Relaxed structures: Pnma Ca3AsN(001) on P42/mnm SnO2(100)

1 cell of Ca3AsN(001) on 4 of SnO2(100), with [100] along [001]; the film is strained by +0.1% and −4.2% in the plane and +1.4% along its normal. The learned potential PET-MAD placed the film on the substrate, for up to three pairs of terminations. DFT then relaxed up to 6 Å on each side of the interface, with the rest of the substrate held and the rest of the film rigid, and the same atoms of each slab alone.

The interface (14 As, 42 Ca, 14 N, 64 O and 32 Sn atoms), relaxed in r2SCAN+rVV10:
166
Lattice="6.4097 0 0 0 9.5039 0 0 0 57.6" pbc="T T F"
O 3.204 1.725 7.267
O 6.409 1.725 7.267
O 3.204 6.477 7.267
O 6.409 6.477 7.267
Sn 1.601 2.321 8.302
Sn 4.806 2.321 8.302
Sn 1.601 7.073 8.302
Sn 4.806 7.073 8.302
O 0 3.425 9.161
O 3.205 3.425 9.161
O 0 8.177 9.161
O 3.205 8.177 9.161
O 1.601 0.973 9.819
O 4.806 0.973 9.819
O 1.601 5.725 9.819
O 4.806 5.725 9.819
Sn 3.203 0.005 10.703
Sn 6.408 0.005 10.703
Sn 3.203 4.757 10.703
Sn 6.408 4.757 10.703
O 1.601 3.822 11.611
O 4.806 3.822 11.611
O 1.601 8.574 11.611
O 4.806 8.574 11.611
O 0 1.451 12.163
O 3.205 1.451 12.163
O 0 6.203 12.163
O 3.205 6.203 12.163
Sn 1.602 2.376 13.075
Sn 4.807 2.376 13.075
Sn 1.602 7.128 13.075
Sn 4.807 7.128 13.075
O 0 3.3 13.999
O 3.205 3.3 13.999
O 0 8.052 13.999
O 3.205 8.052 13.999
O 1.602 0.923 14.528
O 4.807 0.923 14.528
O 1.602 5.676 14.528
O 4.807 5.676 14.528
Sn 0 0 15.451
Sn 3.205 0 15.451
Sn 0 4.752 15.451
Sn 3.205 4.752 15.451
O 1.602 3.828 16.375
O 4.807 3.828 16.375
O 1.602 8.58 16.375
O 4.807 8.58 16.375
O 0 1.452 16.904
O 3.205 1.452 16.904
O 0 6.204 16.904
O 3.205 6.204 16.904
Sn 1.602 2.376 17.827
Sn 4.807 2.376 17.827
Sn 1.602 7.128 17.827
Sn 4.807 7.128 17.827
O 0 3.3 18.751
O 3.205 3.3 18.751
O 0 8.052 18.751
O 3.205 8.052 18.751
O 1.602 0.923 19.28
O 4.807 0.923 19.28
O 1.602 5.676 19.28
O 4.807 5.676 19.28
Sn 0 0 20.203
Sn 3.205 0 20.203
Sn 0 4.752 20.203
Sn 3.205 4.752 20.203
O 1.608 3.825 21.138
O 4.802 3.826 21.143
O 1.609 8.583 21.127
O 4.801 8.581 21.133
O 3.215 1.431 21.704
O 6.403 1.408 21.722
O 3.21 6.191 21.691
O 6.405 6.17 21.707
Sn 1.615 2.375 22.581
Sn 4.798 2.377 22.596
Sn 1.615 7.143 22.565
Sn 4.795 7.139 22.579
O 0 8.105 23.428
O 0.001 3.34 23.461
O 3.204 8.111 23.545
O 3.209 3.351 23.551
O 1.618 1.051 24.144
O 1.616 5.82 24.124
O 4.806 5.861 24.209
O 4.801 1.128 24.272
Sn 0.018 4.752 24.861
Sn 0.007 9.481 24.862
Sn 3.185 4.718 25.058
Sn 3.178 9.431 25.113
O 4.935 8.731 26.05
O 1.505 4.111 26.072
O 4.938 4.146 26.128
O 1.468 8.83 26.085
Ca 4.594 2.201 27.47
Ca 4.615 6.84 27.463
Ca 0.568 4.373 28.237
Ca 0.494 9.123 28.266
N 0.09 2.026 28.697
N 0.097 6.736 28.707
As 3.509 9.213 29.073
As 3.529 4.439 29.205
Ca 1.939 2.061 30.206
Ca 1.948 6.753 30.202
Ca 5.195 2.081 30.648
Ca 5.205 6.687 30.656
Ca 3.392 9.163 32.028
N 3.36 2.017 32.201
N 3.361 6.809 32.198
As 0.193 4.402 32.289
Ca 3.353 4.408 32.294
As 0.106 9.159 32.291
Ca 1.577 1.867 33.674
Ca 1.579 6.954 33.674
Ca 4.782 1.867 34.076
Ca 4.784 6.954 34.076
Ca 0.153 4.411 35.332
N 0.17 2.035 35.574
As 3.431 4.41 35.561
N 0.171 6.786 35.574
As 3.322 9.162 35.587
Ca 0.189 9.163 35.815
Ca 1.968 2.203 37.072
Ca 1.971 6.618 37.071
Ca 5.173 2.204 37.473
Ca 5.175 6.617 37.473
Ca 3.394 9.163 38.73
N 3.375 2.034 38.972
As 0.226 4.41 38.985
N 3.377 6.787 38.971
As 0.117 9.163 38.959
Ca 3.358 4.411 39.212
Ca 1.577 1.867 40.469
Ca 1.579 6.954 40.469
Ca 4.782 1.867 40.871
Ca 4.784 6.954 40.871
Ca 0.153 4.411 42.127
N 0.17 2.035 42.369
As 3.431 4.41 42.356
N 0.171 6.786 42.369
As 3.322 9.162 42.382
Ca 0.189 9.163 42.61
Ca 1.968 2.203 43.868
Ca 1.971 6.618 43.866
Ca 5.173 2.204 44.268
Ca 5.175 6.617 44.269
Ca 3.407 9.163 45.605
N 3.386 2.049 45.742
N 3.386 6.772 45.741
As 0.103 9.163 45.716
As 0.191 4.41 45.752
Ca 3.352 4.411 45.922
Ca 1.517 1.926 47.154
Ca 1.518 6.889 47.154
Ca 4.751 1.979 47.716
Ca 4.751 6.843 47.716
As 3.211 9.164 48.913
As 3.256 4.417 48.952
N 0.283 2.018 49.146
Ca 0.005 4.411 49.107
N 0.284 6.801 49.145
Ca 6.355 9.164 49.269
Ca 2.161 2.049 50.297
Ca 2.16 6.78 50.298

The strained slab of Pnma Ca3AsN(001) alone (14 As, 42 Ca and 14 N atoms), relaxed in r2SCAN+rVV10:
70
Lattice="6.4097 0 0 0 9.5039 0 0 0 35.84" pbc="T T F"
Ca 4.533 2.034 6.594
Ca 4.533 6.808 6.594
Ca 0.366 4.421 7.625
N 0.022 2.059 7.724
N 0.022 6.783 7.724
Ca 0.311 9.173 7.779
As 3.47 9.172 7.919
As 3.518 4.421 7.954
Ca 1.982 2.099 9.182
Ca 1.981 6.742 9.182
Ca 5.22 2.152 9.726
Ca 5.219 6.692 9.726
Ca 3.394 9.174 10.962
N 3.36 2.033 11.13
As 0.237 4.422 11.148
N 3.36 6.809 11.13
As 0.16 9.174 11.095
Ca 3.337 4.421 11.298
Ca 1.567 1.878 12.621
Ca 1.569 6.965 12.622
Ca 4.773 1.878 13.024
Ca 4.774 6.966 13.024
Ca 0.144 4.422 14.28
N 0.161 2.047 14.522
As 3.421 4.421 14.509
N 0.162 6.797 14.522
As 3.312 9.174 14.535
Ca 0.179 9.174 14.762
Ca 1.959 2.214 16.02
Ca 1.961 6.629 16.019
Ca 5.164 2.215 16.421
Ca 5.166 6.628 16.421
Ca 3.384 9.174 17.678
N 3.366 2.045 17.92
As 0.217 4.421 17.933
N 3.367 6.798 17.919
As 0.108 9.174 17.907
Ca 3.349 4.422 18.16
Ca 1.567 1.878 19.417
Ca 1.569 6.965 19.417
Ca 4.773 1.878 19.819
Ca 4.774 6.966 19.819
Ca 0.144 4.422 21.075
N 0.161 2.047 21.317
As 3.421 4.421 21.304
N 0.162 6.797 21.317
As 3.312 9.174 21.33
Ca 0.179 9.174 21.558
Ca 1.959 2.214 22.816
Ca 1.961 6.629 22.814
Ca 5.164 2.215 23.216
Ca 5.166 6.628 23.217
Ca 3.398 9.174 24.552
N 3.376 2.06 24.69
As 0.181 4.421 24.7
N 3.377 6.783 24.689
As 0.093 9.174 24.664
Ca 3.343 4.422 24.87
Ca 1.508 1.938 26.102
Ca 1.508 6.9 26.102
Ca 4.741 1.99 26.664
Ca 4.742 6.854 26.664
As 3.247 4.428 27.9
As 3.202 9.175 27.861
N 0.274 2.029 28.094
Ca 6.405 4.423 28.055
N 0.274 6.812 28.093
Ca 6.345 9.175 28.216
Ca 2.151 2.06 29.245
Ca 2.15 6.791 29.246

The interface (14 As, 42 Ca, 14 N, 64 O and 32 Sn atoms), relaxed in r2SCAN+rVV10:
166
Lattice="6.4097 0 0 0 9.5039 0 0 0 57.6" pbc="T T F"
O 3.204 1.725 7.252
O 6.409 1.725 7.252
O 3.204 6.477 7.252
O 6.409 6.477 7.252
Sn 1.601 2.321 8.286
Sn 4.806 2.321 8.286
Sn 1.601 7.073 8.286
Sn 4.806 7.073 8.286
O 0 3.425 9.145
O 3.205 3.425 9.145
O 0 8.177 9.145
O 3.205 8.177 9.145
O 1.601 0.973 9.803
O 4.806 0.973 9.803
O 1.601 5.725 9.803
O 4.806 5.725 9.803
Sn 3.203 0.005 10.688
Sn 6.408 0.005 10.688
Sn 3.203 4.757 10.688
Sn 6.408 4.757 10.688
O 1.601 3.822 11.596
O 4.806 3.822 11.596
O 1.601 8.574 11.596
O 4.806 8.574 11.596
O 0 1.451 12.147
O 3.205 1.451 12.147
O 0 6.203 12.147
O 3.205 6.203 12.147
Sn 1.602 2.376 13.06
Sn 4.807 2.376 13.06
Sn 1.602 7.128 13.06
Sn 4.807 7.128 13.06
O 0 3.3 13.984
O 3.205 3.3 13.984
O 0 8.052 13.984
O 3.205 8.052 13.984
O 1.602 0.923 14.512
O 4.807 0.923 14.512
O 1.602 5.676 14.512
O 4.807 5.676 14.512
Sn 0 0 15.436
Sn 3.205 0 15.436
Sn 0 4.752 15.436
Sn 3.205 4.752 15.436
O 1.602 3.828 16.359
O 4.807 3.828 16.359
O 1.602 8.58 16.359
O 4.807 8.58 16.359
O 0 1.452 16.888
O 3.205 1.452 16.888
O 0 6.204 16.888
O 3.205 6.204 16.888
Sn 1.602 2.376 17.812
Sn 4.807 2.376 17.812
Sn 1.602 7.128 17.812
Sn 4.807 7.128 17.812
O 0 3.3 18.735
O 3.205 3.3 18.735
O 0 8.052 18.735
O 3.205 8.052 18.735
O 1.602 0.923 19.264
O 4.807 0.923 19.264
O 1.602 5.676 19.264
O 4.807 5.676 19.264
Sn 0 0 20.188
Sn 3.205 0 20.188
Sn 0 4.752 20.188
Sn 3.205 4.752 20.188
O 1.608 3.836 21.134
O 4.802 3.843 21.127
O 1.608 8.596 21.128
O 4.802 8.588 21.131
O 6.399 1.433 21.669
O 3.215 1.453 21.654
O 0.011 6.186 21.668
O 3.192 6.206 21.652
Sn 1.611 2.37 22.56
Sn 4.796 2.381 22.561
Sn 1.613 7.135 22.56
Sn 4.797 7.121 22.555
O 6.398 3.315 23.461
O 0.008 8.064 23.46
O 3.213 3.313 23.56
O 3.198 8.065 23.56
O 1.618 0.99 24.048
O 4.788 5.736 24.036
O 4.813 1.062 24.168
O 1.596 5.822 24.17
Sn 6.403 9.496 24.848
Sn 0.003 4.751 24.851
Sn 3.176 4.696 25.07
Sn 3.235 9.441 25.08
O 1.454 3.859 25.981
O 4.961 8.608 26.006
O 4.998 4.552 26.269
O 1.402 9.288 26.269
Ca 1.99 1.997 27.293
Ca 4.369 6.736 27.349
Ca 6.402 9.042 28.221
Ca 6.289 4.269 28.293
N 0.171 1.907 28.679
N 6.175 6.683 28.718
As 3.158 4.3 29.075
As 3.217 9.084 29.142
Ca 1.651 6.704 30.136
Ca 4.792 1.883 30.308
Ca 1.546 1.86 30.466
Ca 4.907 6.762 30.626
Ca 3.175 4.318 32.006
N 3.144 1.958 32.189
As 6.286 4.308 32.23
N 3.119 6.679 32.18
As 6.365 9.092 32.234
Ca 3.162 9.067 32.268
Ca 1.347 2.109 33.647
Ca 1.349 6.526 33.647
Ca 4.552 2.11 34.049
Ca 4.554 6.526 34.049
Ca 6.333 9.07 35.305
N 6.35 1.941 35.547
N 6.351 6.695 35.547
As 3.201 9.07 35.534
As 3.092 4.318 35.56
Ca 6.369 4.318 35.788
Ca 1.738 1.773 37.045
Ca 1.741 6.862 37.044
Ca 4.943 1.773 37.446
Ca 4.945 6.863 37.447
Ca 3.164 4.318 38.703
N 3.145 1.942 38.945
As 6.297 4.318 38.932
N 3.147 6.693 38.944
As 6.406 9.07 38.958
Ca 3.129 9.07 39.186
Ca 1.347 2.109 40.442
Ca 1.349 6.526 40.442
Ca 4.552 2.11 40.844
Ca 4.554 6.526 40.844
Ca 6.333 9.07 42.1
N 6.35 1.941 42.342
N 6.351 6.695 42.343
As 3.201 9.07 42.329
As 3.092 4.318 42.355
Ca 6.369 4.318 42.583
Ca 1.738 1.773 43.841
Ca 1.741 6.862 43.839
Ca 4.943 1.773 44.241
Ca 4.945 6.863 44.242
Ca 3.117 4.321 45.575
N 3.127 1.929 45.7
As 6.326 4.291 45.724
N 3.177 6.706 45.711
As 6.389 9.087 45.767
Ca 3.122 9.067 45.91
Ca 1.349 6.598 47.148
Ca 4.787 2.083 47.311
Ca 1.534 1.994 47.496
Ca 4.622 6.625 47.691
As 3.102 4.295 48.899
As 3.118 9.08 48.919
Ca 6.343 9.087 49.117
N 6.053 1.954 49.213
N 0.168 6.681 49.152
Ca 6.362 4.299 49.289
Ca 4.145 1.917 50.342
Ca 2.062 6.715 50.28

The strained slab of Pnma Ca3AsN(001) alone (14 As, 42 Ca and 14 N atoms), relaxed in r2SCAN+rVV10:
70
Lattice="6.4097 0 0 0 9.5039 0 0 0 35.84" pbc="T T F"
Ca 2.17 1.97 6.514
Ca 4.196 6.673 6.582
N 0.244 1.935 7.634
Ca 6.337 9.088 7.577
Ca 6.36 4.308 7.745
N 6.113 6.71 7.696
As 3.172 4.306 7.927
As 3.189 9.095 7.938
Ca 1.676 6.77 9.179
Ca 4.753 1.892 9.363
Ca 1.502 1.81 9.541
Ca 4.947 6.792 9.709
Ca 3.168 4.323 10.949
N 3.162 1.956 11.141
As 6.322 4.304 11.065
N 3.12 6.687 11.131
As 6.378 9.098 11.118
Ca 3.172 9.071 11.299
Ca 1.346 2.113 12.621
Ca 1.348 6.53 12.622
Ca 4.551 2.113 13.024
Ca 4.553 6.529 13.024
Ca 6.332 9.073 14.28
N 6.349 1.945 14.521
As 3.091 4.322 14.535
N 6.35 6.698 14.522
As 3.2 9.074 14.509
Ca 6.368 4.321 14.762
Ca 1.737 1.777 16.02
Ca 1.74 6.866 16.018
Ca 4.942 1.776 16.421
Ca 4.944 6.867 16.421
Ca 3.163 4.321 17.678
N 3.144 1.946 17.92
As 6.296 4.321 17.906
N 3.146 6.697 17.918
As 6.405 9.074 17.933
Ca 3.128 9.073 18.16
Ca 1.346 2.113 19.417
Ca 1.348 6.53 19.417
Ca 4.551 2.113 19.819
Ca 4.553 6.529 19.819
Ca 6.332 9.073 21.075
N 6.349 1.945 21.317
As 3.091 4.322 21.33
N 6.35 6.698 21.317
As 3.2 9.074 21.304
Ca 6.368 4.321 21.558
Ca 1.737 1.777 22.815
Ca 1.74 6.866 22.814
Ca 4.942 1.776 23.216
Ca 4.944 6.867 23.217
Ca 3.116 4.325 24.55
N 3.126 1.932 24.675
As 6.325 4.295 24.699
N 3.176 6.709 24.686
As 6.388 9.091 24.741
Ca 3.121 9.071 24.885
Ca 1.349 6.601 26.122
Ca 4.787 2.087 26.286
Ca 1.533 1.998 26.471
Ca 4.622 6.629 26.666
As 3.101 4.299 27.873
As 3.117 9.084 27.894
N 0.167 6.685 28.126
Ca 6.342 9.09 28.092
N 6.052 1.957 28.187
Ca 6.362 4.303 28.263
Ca 4.144 1.921 29.317
Ca 2.062 6.719 29.255
